Relaxed structures from a DFT study of atomic Cl adsorbed on Si-terminated NiSi2(111) precovered with 3.3 (EtCp) per nm²

They can include metastable forms and reference structures, such as a clean host or a free molecule. Learned potentials proposed many of the starting structures, and made any amorphous part.

A slab (C35H45Ni48Si96), relaxed in rev-vdW-DF2 with the first 72 atoms held:
224
Lattice="13.3188 0 0 -6.6594 11.5344 0 0 0 30" pbc="T T F"
Si 2.22 0 6
Si 8.879 0 6
Si -1.11 1.922 6
Si 5.549 1.922 6
Si 2.22 3.845 6
Si 8.879 3.845 6
Si -1.11 5.767 6
Si 5.55 5.767 6
Si -4.44 7.69 6
Si 2.22 7.69 6
Si -1.11 9.612 6
Si 5.55 9.612 6
Ni 4.44 0 6.785
Ni 11.099 0 6.785
Ni 1.11 1.922 6.785
Ni 7.769 1.922 6.785
Ni -2.22 3.845 6.785
Ni 4.44 3.845 6.785
Ni 1.11 5.767 6.785
Ni 7.769 5.767 6.785
Ni -2.22 7.69 6.785
Ni 4.44 7.69 6.785
Ni -5.549 9.612 6.785
Ni 1.11 9.612 6.785
Si 0 0 7.57
Si 6.659 0 7.57
Si 3.33 1.922 7.57
Si 9.989 1.922 7.57
Si 0 3.845 7.57
Si 6.659 3.845 7.57
Si -3.33 5.767 7.57
Si 3.33 5.767 7.57
Si 0 7.69 7.57
Si 6.659 7.69 7.57
Si -3.33 9.612 7.57
Si 3.33 9.612 7.57
Si 4.44 0 9.139
Si 11.099 0 9.139
Si 1.11 1.922 9.139
Si 7.769 1.922 9.139
Si -2.22 3.845 9.139
Si 4.44 3.845 9.139
Si 1.11 5.767 9.139
Si 7.769 5.767 9.139
Si -2.22 7.69 9.139
Si 4.44 7.69 9.139
Si -5.549 9.612 9.139
Si 1.11 9.612 9.139
Ni 0 0 9.924
Ni 6.659 0 9.924
Ni 3.33 1.922 9.924
Ni 9.989 1.922 9.924
Ni 0 3.845 9.924
Ni 6.659 3.845 9.924
Ni -3.33 5.767 9.924
Ni 3.33 5.767 9.924
Ni 0 7.69 9.924
Ni 6.659 7.69 9.924
Ni -3.33 9.612 9.924
Ni 3.33 9.612 9.924
Si 2.22 0 10.709
Si 8.879 0 10.709
Si -1.11 1.922 10.709
Si 5.549 1.922 10.709
Si 2.22 3.845 10.709
Si 8.879 3.845 10.709
Si -1.11 5.767 10.709
Si 5.55 5.767 10.709
Si -4.44 7.69 10.709
Si 2.22 7.69 10.709
Si -1.11 9.612 10.709
Si 5.55 9.612 10.709
Si -0.003 0.019 12.282
Si 3.315 1.936 12.289
Si 10.004 1.928 12.291
Si -0.012 3.862 12.299
Si 6.668 3.869 12.288
Si -3.32 5.783 12.291
Si 3.328 5.789 12.288
Si 0.005 7.696 12.293
Si 6.685 7.705 12.282
Si -3.329 9.597 12.3
Si 3.343 9.619 12.268
Si 0.009 11.52 12.295
Ni 2.212 0.001 13.028
Ni 5.549 1.924 13.023
Ni 2.203 3.866 13.048
Ni 8.897 3.86 13.005
Ni 5.555 5.807 13.018
Ni 5.557 9.62 13.028
Ni 2.24 11.522 13.042
Ni -1.106 1.936 13.075
Ni -1.115 5.786 13.067
Ni -4.43 7.67 13.12
Ni 2.23 7.714 13.065
Ni -1.111 9.594 13.079
Si 7.79 1.926 13.748
Si 4.44 3.872 13.746
Si 1.106 5.785 13.839
Si 4.456 7.706 13.837
Si 7.767 9.611 13.827
Si -2.23 11.527 13.79
Si 4.453 11.53 13.841
Si 1.118 1.928 13.866
Si 11.089 3.856 13.86
Si 7.755 5.731 13.893
Si -2.218 7.682 13.922
Si 1.11 9.628 13.901
Si 2.215 0.004 15.437
Si 5.55 1.932 15.401
Si 5.527 5.793 15.443
Si 5.567 9.622 15.41
Si 8.911 0.01 15.474
Si -1.074 1.948 15.52
Si 8.882 3.822 15.452
Si 2.207 3.861 15.519
Si -1.124 5.767 15.497
Si 8.864 7.612 15.536
Si 2.235 7.736 15.457
Si -1.124 9.608 15.508
Ni 7.814 1.924 15.976
Ni 4.416 3.892 15.974
Ni 4.437 0.002 16.051
Ni -2.215 3.868 16.133
Ni 1.101 5.801 16.111
Ni 4.444 7.74 16.118
Ni 7.764 9.579 16.097
Ni 4.482 11.532 16.116
Ni 1.168 1.913 16.159
Ni 7.686 5.651 16.191
Ni 1.085 9.68 16.236
Ni -2.207 7.665 16.278
Si 3.362 5.798 16.914
Si 6.647 7.648 16.942
Si 0.066 7.701 16.863
Si 3.35 9.649 16.926
Si -3.372 9.666 16.883
Si -6.616 11.525 16.9
Si 6.626 0.167 16.983
Si 10.021 1.924 16.952
Si 3.466 1.959 16.972
Si 0.04 3.846 16.987
Si 9.883 5.692 16.988
Si 6.482 3.561 17.065
C -2.395 7.696 18.389
C 5.829 2.465 18.622
C -3.178 8.974 18.702
H 9.134 0.714 18.766
C 6.433 1.038 18.768
C 4.291 2.202 18.767
C -3.311 6.512 18.754
C 9.85 1.552 18.872
H -0.994 3.054 18.934
C -0.058 3.651 18.919
C 3.228 5.882 18.856
H -1.421 7.66 18.897
H 2.478 5.086 19.031
H 1.842 7.693 18.974
H 7.438 1.077 19.197
H 3.752 3.052 19.209
H -5.48 10.376 19.233
H 1.348 1.903 19.299
H 8.504 3.349 19.328
C 2.751 7.209 19.331
C 8.782 7.158 19.289
C -4.452 8.515 19.312
H -2.637 9.732 19.28
H 11.619 0.216 19.399
H -2.873 5.77 19.442
H 6.136 3 19.545
H -0.897 5.686 19.507
C 4.262 0.98 19.631
C 9.348 2.728 19.635
C 1.003 2.883 19.627
H 5.067 4.751 19.588
C 4.468 5.655 19.644
C 5.459 0.347 19.665
C 11.02 1.087 19.664
C -0.215 4.877 19.746
H 7.925 6.588 19.652
H -0.446 9.883 19.781
H 6.865 9.051 19.86
C -5.439 9.483 19.885
H 3.36 0.648 20.154
C 3.614 7.682 20.27
C 4.671 6.703 20.497
C -0.775 10.689 20.467
C 10.145 2.937 20.725
C 1.374 3.567 20.741
C 11.163 1.892 20.751
C 0.618 4.817 20.823
H 3.528 8.635 20.797
H 0.126 7.603 20.865
H 1.291 11.312 20.885
H 6.951 5.103 21
H -1.628 10.292 21.044
H 6.448 7.584 21.315
C -5.082 9.915 21.315
H 9.347 4.803 21.399
H -4.072 10.349 21.363
C 0.383 11.006 21.428
H 11.941 1.809 21.512
H 2.122 3.251 21.471
C 5.708 6.808 21.576
H -1.183 6.776 21.743
H -5.793 10.674 21.679
C 10.016 4.007 21.764
C -0.117 7.05 21.786
H -2.314 4.472 21.929
C 6.427 5.497 21.885
C 0.773 5.818 21.926
H 1.832 6.13 21.972
H -5.107 9.059 22.006
H 0.64 10.121 22.027
H 6.77 0.288 22.113
H 5.714 4.724 22.212
H 5.216 7.183 22.491
H 0.021 7.735 22.635
H 7.175 5.633 22.679
H 0.571 5.316 22.891
H 8.483 3.025 22.965
C 9.486 3.458 23.097
H 10.142 2.667 23.487
H 9.422 4.252 23.856
